Relaxed structures from a DFT study of atomic H adsorbed on Mo(110) precovered with 1.8 CH2CHCHCH2 per nm²

They can include metastable forms and reference structures, such as a clean host or a free molecule. Learned potentials proposed many of the starting structures, and made any amorphous part.

A slab (C8H13Mo64), relaxed in rev-vdW-DF2 with the first 32 atoms held:
85
Lattice="10.9074 0 0 -3.6358 10.2836 0 0 0 22.5" pbc="T T F"
Mo 0 0 6
Mo 2.727 0 6
Mo 5.454 0 6
Mo 8.181 0 6
Mo -0.909 2.571 6
Mo 1.818 2.571 6
Mo 4.545 2.571 6
Mo 7.272 2.571 6
Mo -1.818 5.142 6
Mo 0.909 5.142 6
Mo 3.636 5.142 6
Mo 6.363 5.142 6
Mo -2.727 7.713 6
Mo 0 7.713 6
Mo 2.727 7.713 6
Mo 5.454 7.713 6
Mo 0.909 1.285 8.226
Mo 3.636 1.285 8.226
Mo 6.363 1.285 8.226
Mo 9.089 1.285 8.226
Mo 0 3.856 8.226
Mo 2.727 3.856 8.226
Mo 5.454 3.856 8.226
Mo 8.181 3.856 8.226
Mo -0.909 6.427 8.226
Mo 1.818 6.427 8.226
Mo 4.545 6.427 8.226
Mo 7.272 6.427 8.226
Mo -1.818 8.998 8.226
Mo 0.909 8.998 8.226
Mo 3.636 8.998 8.226
Mo 6.363 8.998 8.226
Mo 8.171 0 10.437
Mo -2.704 7.73 10.426
Mo 7.243 10.271 10.421
Mo 5.429 0.016 10.492
Mo 1.838 2.569 10.472
Mo 4.528 2.552 10.455
Mo 7.283 2.563 10.453
Mo 9.991 2.569 10.495
Mo -1.797 5.147 10.469
Mo 0.921 5.137 10.456
Mo 6.382 5.118 10.464
Mo 3.643 5.154 10.461
Mo 0.017 7.707 10.46
Mo 2.736 7.707 10.474
Mo 5.47 7.704 10.477
Mo -0.931 10.273 10.482
Mo 6.38 1.247 12.577
Mo 9.058 1.305 12.622
Mo 5.489 3.829 12.554
Mo 0.004 3.869 12.646
Mo 2.746 3.886 12.608
Mo -0.838 6.403 12.593
Mo 4.573 6.425 12.636
Mo -1.762 8.941 12.563
Mo 0.886 9.015 12.632
Mo 3.649 8.972 12.63
Mo 6.317 8.982 12.58
Mo 0.885 1.266 12.675
Mo 1.845 6.438 12.652
Mo 7.297 6.443 12.665
Mo 3.587 1.335 12.767
Mo 8.144 3.879 12.772
H 2.178 8.116 13.753
C -0.425 1.207 14.578
C 0.654 2.203 14.599
C 3.153 2.612 14.607
C 6.785 3.883 14.602
C 6.382 6.378 14.607
C 6.958 7.732 14.551
H 2.868 3.706 14.718
H 5.659 3.842 14.683
C 2.019 1.707 14.771
H 9.472 1.655 14.774
C 7.296 5.242 14.764
H 6.176 8.507 14.753
H 0.425 3.272 14.854
H 5.305 6.255 14.89
H 7.869 7.92 15.138
H 10.63 0.308 15.19
H 4.02 2.439 15.257
H 7.191 3.101 15.254
H 2.151 0.817 15.397
H 8.184 5.396 15.387

A slab (C8H13Mo64), relaxed in rev-vdW-DF2 with the first 32 atoms held:
85
Lattice="10.9074 0 0 -3.6358 10.2836 0 0 0 22.5" pbc="T T F"
Mo 0 0 6
Mo 2.727 0 6
Mo 5.454 0 6
Mo 8.181 0 6
Mo -0.909 2.571 6
Mo 1.818 2.571 6
Mo 4.545 2.571 6
Mo 7.272 2.571 6
Mo -1.818 5.142 6
Mo 0.909 5.142 6
Mo 3.636 5.142 6
Mo 6.363 5.142 6
Mo -2.727 7.713 6
Mo 0 7.713 6
Mo 2.727 7.713 6
Mo 5.454 7.713 6
Mo 0.909 1.285 8.226
Mo 3.636 1.285 8.226
Mo 6.363 1.285 8.226
Mo 9.089 1.285 8.226
Mo 0 3.856 8.226
Mo 2.727 3.856 8.226
Mo 5.454 3.856 8.226
Mo 8.181 3.856 8.226
Mo -0.909 6.427 8.226
Mo 1.818 6.427 8.226
Mo 4.545 6.427 8.226
Mo 7.272 6.427 8.226
Mo -1.818 8.998 8.226
Mo 0.909 8.998 8.226
Mo 3.636 8.998 8.226
Mo 6.363 8.998 8.226
Mo 5.483 0.015 10.438
Mo 4.519 2.55 10.444
Mo 0.9 5.136 10.447
Mo 9.07 5.122 10.441
Mo -2.714 7.737 10.44
Mo 5.463 7.721 10.448
Mo 0.014 0.006 10.465
Mo 1.807 2.579 10.48
Mo 7.268 2.577 10.487
Mo 9.981 2.565 10.477
Mo 3.613 5.136 10.47
Mo 6.335 5.136 10.458
Mo 0.023 7.718 10.455
Mo 2.746 7.719 10.474
Mo -0.902 10.276 10.491
Mo 4.557 10.277 10.476
Mo -0.968 6.428 12.536
Mo 7.327 6.44 12.537
Mo 6.378 1.243 12.597
Mo 0.913 1.282 12.639
Mo 3.665 1.302 12.603
Mo 9.076 1.298 12.626
Mo -0.019 3.882 12.647
Mo 2.758 3.882 12.642
Mo 3.586 8.988 12.622
Mo 6.349 9.007 12.649
Mo 8.162 3.802 12.693
Mo 5.492 3.87 12.65
Mo 1.777 6.378 12.723
Mo 4.578 6.467 12.72
Mo 0.869 8.989 12.66
Mo -1.809 9.052 12.681
H 2.379 2.175 13.724
C 6.141 5.859 14.437
C 0.207 7.013 14.444
C 4.906 8.008 14.444
C 1.443 4.864 14.466
H -0.731 6.334 14.525
H 7.081 6.538 14.521
C 6.481 4.418 14.595
C -0.134 8.454 14.596
H 0.453 4.316 14.666
H 5.892 8.559 14.659
H 7.558 4.282 14.883
C 1.381 6.289 14.867
C 4.967 6.586 14.86
H -1.215 8.59 14.868
H 2.239 4.298 14.995
H 4.102 8.58 14.957
H 5.883 3.829 15.31
H 0.453 9.045 15.319
H 4.259 6.173 15.584
H 2.092 6.709 15.584

A slab (C8H13Mo64), relaxed in rev-vdW-DF2 with the first 32 atoms held:
85
Lattice="10.9074 0 0 -3.6358 10.2836 0 0 0 22.5" pbc="T T F"
Mo 0 0 6
Mo 2.727 0 6
Mo 5.454 0 6
Mo 8.181 0 6
Mo -0.909 2.571 6
Mo 1.818 2.571 6
Mo 4.545 2.571 6
Mo 7.272 2.571 6
Mo -1.818 5.142 6
Mo 0.909 5.142 6
Mo 3.636 5.142 6
Mo 6.363 5.142 6
Mo -2.727 7.713 6
Mo 0 7.713 6
Mo 2.727 7.713 6
Mo 5.454 7.713 6
Mo 0.909 1.285 8.226
Mo 3.636 1.285 8.226
Mo 6.363 1.285 8.226
Mo 9.089 1.285 8.226
Mo 0 3.856 8.226
Mo 2.727 3.856 8.226
Mo 5.454 3.856 8.226
Mo 8.181 3.856 8.226
Mo -0.909 6.427 8.226
Mo 1.818 6.427 8.226
Mo 4.545 6.427 8.226
Mo 7.272 6.427 8.226
Mo -1.818 8.998 8.226
Mo 0.909 8.998 8.226
Mo 3.636 8.998 8.226
Mo 6.363 8.998 8.226
Mo 1.847 2.59 10.442
Mo 7.308 2.574 10.443
Mo 0.895 5.145 10.447
Mo 2.728 0.015 10.464
Mo 5.475 0.001 10.461
Mo 8.183 0.019 10.453
Mo -0.883 2.562 10.479
Mo 4.572 2.563 10.477
Mo -1.809 5.144 10.458
Mo 3.631 5.147 10.478
Mo 6.359 5.145 10.469
Mo -0.037 7.708 10.46
Mo 2.703 7.709 10.457
Mo 5.417 7.715 10.472
Mo 8.173 7.714 10.463
Mo -3.627 10.266 10.466
Mo 9.081 1.287 12.649
Mo -0.012 3.849 12.626
Mo 2.783 3.847 12.587
Mo 8.199 3.818 12.612
Mo 5.434 3.892 12.609
Mo -0.903 6.389 12.613
Mo 1.829 6.42 12.636
Mo 4.563 6.416 12.636
Mo 7.252 6.396 12.593
Mo 0.795 9.004 12.56
Mo 6.339 8.968 12.592
Mo 0.934 1.303 12.682
Mo 3.71 1.333 12.675
Mo 6.353 1.27 12.662
Mo -1.905 9.032 12.746
Mo 3.593 8.956 12.713
H 8.547 5.523 13.72
C 3.244 7.396 14.438
C 2.04 9.566 14.438
H 1.085 8.906 14.528
C 5.368 0.729 14.609
C -0.049 1.197 14.593
C 0.538 2.547 14.585
C 7.647 8.978 14.597
H 2.248 6.86 14.652
H 6.521 8.884 14.706
C 0.864 0.06 14.767
H -0.221 3.346 14.791
H 4.294 0.887 14.89
H 9.773 1.072 14.856
C 3.202 8.816 14.857
H 4.042 6.816 14.953
H 1.444 2.708 15.185
H -2.815 8.195 15.223
H 5.977 1.302 15.33
H 1.735 0.221 15.414
H 3.921 9.213 15.579

A slab (C8H13Mo64), relaxed in rev-vdW-DF2 with the first 32 atoms held:
85
Lattice="10.9074 0 0 -3.6358 10.2836 0 0 0 22.5" pbc="T T F"
Mo 0 0 6
Mo 2.727 0 6
Mo 5.454 0 6
Mo 8.181 0 6
Mo -0.909 2.571 6
Mo 1.818 2.571 6
Mo 4.545 2.571 6
Mo 7.272 2.571 6
Mo -1.818 5.142 6
Mo 0.909 5.142 6
Mo 3.636 5.142 6
Mo 6.363 5.142 6
Mo -2.727 7.713 6
Mo 0 7.713 6
Mo 2.727 7.713 6
Mo 5.454 7.713 6
Mo 0.909 1.285 8.226
Mo 3.636 1.285 8.226
Mo 6.363 1.285 8.226
Mo 9.089 1.285 8.226
Mo 0 3.856 8.226
Mo 2.727 3.856 8.226
Mo 5.454 3.856 8.226
Mo 8.181 3.856 8.226
Mo -0.909 6.427 8.226
Mo 1.818 6.427 8.226
Mo 4.545 6.427 8.226
Mo 7.272 6.427 8.226
Mo -1.818 8.998 8.226
Mo 0.909 8.998 8.226
Mo 3.636 8.998 8.226
Mo 6.363 8.998 8.226
Mo 5.452 0.021 10.447
Mo 3.63 5.162 10.447
Mo -0.022 7.699 10.45
Mo 9.999 2.532 10.46
Mo 1.795 2.564 10.45
Mo 4.537 2.608 10.458
Mo 7.274 2.586 10.458
Mo -1.812 5.128 10.493
Mo 0.909 5.121 10.46
Mo 6.347 5.144 10.47
Mo 2.721 7.748 10.464
Mo 5.459 7.727 10.456
Mo 8.18 7.675 10.456
Mo -3.626 10.268 10.485
Mo -0.908 10.267 10.458
Mo 4.538 10.278 10.474
Mo 3.593 1.353 12.548
Mo 1.771 6.489 12.542
Mo 6.346 1.265 12.635
Mo 9.132 1.252 12.62
Mo 5.463 3.836 12.623
Mo 8.101 3.87 12.615
Mo 4.542 6.404 12.639
Mo 7.288 6.41 12.606
Mo 3.662 8.985 12.621
Mo 6.32 9.001 12.62
Mo 0.903 1.251 12.684
Mo 0.005 3.873 12.691
Mo 2.735 3.915 12.717
Mo -0.955 6.417 12.691
Mo -1.813 9.005 12.66
Mo 0.921 9.053 12.705
H 9.405 2.924 13.684
C 3.485 0.035 14.446
C 4.113 4.745 14.443
C 2.288 9.884 14.435
H 3.812 1.146 14.527
C 1.677 5.201 14.464
H 2.013 6.31 14.525
H 6.1 0.716 14.649
C 0.211 5.031 14.618
H 4.296 5.863 14.649
C -1.622 10.148 14.598
H 1.518 0.832 14.876
C 2.755 4.334 14.868
H -0.29 6.007 14.864
C 0.933 9.457 14.855
H 4.92 4.188 14.965
H 3.1 9.325 14.95
H -1.977 9.389 15.316
H -0.141 4.295 15.36
H 2.61 3.518 15.581
H 0.793 8.643 15.571

A slab (C8H13Mo64), relaxed in rev-vdW-DF2 with the first 32 atoms held:
85
Lattice="10.9074 0 0 -3.6358 10.2836 0 0 0 22.5" pbc="T T F"
Mo 0 0 6
Mo 2.727 0 6
Mo 5.454 0 6
Mo 8.181 0 6
Mo -0.909 2.571 6
Mo 1.818 2.571 6
Mo 4.545 2.571 6
Mo 7.272 2.571 6
Mo -1.818 5.142 6
Mo 0.909 5.142 6
Mo 3.636 5.142 6
Mo 6.363 5.142 6
Mo -2.727 7.713 6
Mo 0 7.713 6
Mo 2.727 7.713 6
Mo 5.454 7.713 6
Mo 0.909 1.285 8.226
Mo 3.636 1.285 8.226
Mo 6.363 1.285 8.226
Mo 9.089 1.285 8.226
Mo 0 3.856 8.226
Mo 2.727 3.856 8.226
Mo 5.454 3.856 8.226
Mo 8.181 3.856 8.226
Mo -0.909 6.427 8.226
Mo 1.818 6.427 8.226
Mo 4.545 6.427 8.226
Mo 7.272 6.427 8.226
Mo -1.818 8.998 8.226
Mo 0.909 8.998 8.226
Mo 3.636 8.998 8.226
Mo 6.363 8.998 8.226
Mo 5.456 7.735 10.421
Mo 1.83 10.275 10.442
Mo 2.739 0.01 10.464
Mo 8.171 0.008 10.454
Mo -0.906 2.564 10.468
Mo 1.798 2.568 10.453
Mo 4.557 2.563 10.474
Mo 7.256 2.571 10.472
Mo -1.809 5.136 10.453
Mo 3.646 5.121 10.47
Mo 0.903 5.151 10.46
Mo 6.362 5.165 10.468
Mo -2.715 7.712 10.464
Mo 0 7.71 10.47
Mo 2.741 7.706 10.479
Mo 7.264 10.271 10.467
Mo 3.715 1.228 12.561
Mo 6.393 1.28 12.619
Mo 9.083 1.337 12.636
Mo -0.025 3.844 12.636
Mo 2.7 3.832 12.565
Mo 8.146 3.876 12.616
Mo -0.893 6.38 12.636
Mo 7.29 6.404 12.579
Mo 0.913 8.964 12.595
Mo 3.595 9.005 12.642
Mo 6.387 9.005 12.574
Mo 0.964 1.288 12.679
Mo 1.808 6.408 12.663
Mo 4.543 6.45 12.682
Mo -1.863 8.973 12.699
Mo 5.377 3.875 12.767
H 8.534 5.511 13.755
C -0.304 1.971 14.469
C 4.007 3.825 14.584
C 3.572 6.319 14.602
C 4.143 7.674 14.601
C -3.193 9.096 14.605
H 2.876 3.768 14.668
H 6.623 9.343 14.711
H 9.641 1.446 14.75
H -0.379 3.032 14.817
C 4.503 5.191 14.753
H 3.38 8.466 14.815
C -2.341 10.258 14.838
C 0.942 1.356 14.915
H 2.495 6.171 14.879
H 4.423 3.047 15.236
H 5.047 7.826 15.204
H 7.959 8.209 15.204
H -1.35 10.041 15.255
H 1.675 2.011 15.39
H 5.378 5.351 15.396
